Relaxed structures: Fm-3m Au(111) on P6/mmm SrAg5(0001)

4 cells of Au(111) on 1 of SrAg5(0001), with [1-10] along [11-20]; the film is strained by −2.0% and −2.0% in the plane and +2.8% along its normal. The learned potential PET-MAD placed the film on the substrate, for up to three pairs of terminations. DFT then relaxed up to 6 Å on each side of the interface, with the rest of the substrate held and the rest of the film rigid, and the same atoms of each slab alone.

The interface (Ag15Au20Sr3), relaxed in r2SCAN+rVV10:
38
Lattice="5.6969 0 0 -2.8484 4.9336 0 0 0 38.4" pbc="T T F"
Ag 2.843 0.004 7.357
Ag 1.418 2.469 7.355
Ag 4.268 2.471 7.355
Sr 0.004 0.002 9.49
Ag 2.849 1.65 9.61
Ag 0.004 3.293 9.611
Ag 2.848 0 11.87
Ag -1.424 2.467 11.87
Ag 1.424 2.467 11.87
Sr -2.844 4.929 14.071
Ag 2.838 1.648 14.156
Ag 0.019 3.276 14.156
Ag -1.416 2.457 16.428
Ag 1.433 2.457 16.436
Ag 0.009 4.923 16.428
Sr -2.833 4.919 18.435
Ag 2.859 1.63 18.734
Ag 0.019 3.27 18.739
Au -1.405 2.439 21.044
Au 1.44 2.437 21.043
Au 0.015 4.906 21.044
Au 2.859 4.904 21.39
Au 2.828 1.63 23.561
Au -0.021 1.651 23.66
Au -1.429 4.088 23.67
Au 1.385 4.087 23.659
Au 1.357 0.828 26.058
Au 4.206 0.828 26.058
Au -0.067 3.295 26.058
Au 2.781 3.295 26.058
Au 2.782 0 28.503
Au 5.63 0 28.503
Au 1.357 2.467 28.503
Au 4.206 2.467 28.503
Au -0.066 1.646 31.01
Au 2.783 1.646 31.01
Au -1.49 4.113 31.01
Au 1.359 4.113 31.01

The strained slab of Fm-3m Au(111) alone (Au20), relaxed in r2SCAN+rVV10:
20
Lattice="5.6969 0 0 -2.8484 4.9336 0 0 0 23.04" pbc="T T F"
Au 1.395 2.452 6.669
Au 4.243 2.452 6.669
Au -0.029 4.919 6.669
Au 2.819 4.919 6.669
Au -0.003 1.608 9.115
Au 2.845 1.608 9.114
Au -1.427 4.075 9.114
Au 1.421 4.075 9.114
Au 1.438 0.769 11.522
Au 4.286 0.769 11.522
Au 0.013 3.236 11.522
Au 2.862 3.236 11.522
Au 1.438 2.409 13.967
Au 4.286 2.409 13.967
Au 0.013 4.875 13.967
Au 2.862 4.875 13.967
Au 0.015 1.587 16.474
Au 2.863 1.587 16.474
Au -1.409 4.054 16.474
Au 1.439 4.054 16.474

The interface (Ag15Au20Sr3), relaxed in r2SCAN+rVV10:
38
Lattice="5.6969 0 0 -2.8484 4.9336 0 0 0 38.4" pbc="T T F"
Ag 2.848 1.652 7.412
Ag -0.002 3.29 7.409
Sr 0.002 0.004 7.648
Ag 1.424 2.467 9.72
Ag 4.272 2.467 9.72
Ag -0.003 4.931 9.72
Sr 0 0 12.004
Ag 2.848 1.645 12.004
Ag 0 3.289 12.004
Ag -1.42 2.464 14.282
Ag 1.428 2.464 14.265
Ag 0.003 4.929 14.282
Ag 2.844 1.645 16.531
Ag 0.027 3.271 16.539
Sr -2.837 4.924 16.791
Ag 1.447 2.45 18.811
Ag -1.41 2.451 18.804
Ag 0.017 4.923 18.805
Au 0.027 1.602 21.118
Au -1.408 4.096 21.133
Au 1.47 4.1 21.119
Au 2.878 1.622 21.154
Au 1.411 0.822 23.583
Au 4.261 0.818 23.578
Au -0.014 3.286 23.587
Au 2.833 3.284 23.583
Au 2.787 0.02 25.993
Au 5.636 0.02 25.993
Au 1.363 2.487 25.993
Au 4.212 2.487 25.993
Au -0.061 1.659 28.438
Au 2.788 1.659 28.438
Au -1.485 4.126 28.438
Au 1.363 4.126 28.438
Au 1.365 0.838 30.945
Au 4.213 0.838 30.945
Au -0.06 3.305 30.945
Au 2.789 3.305 30.945
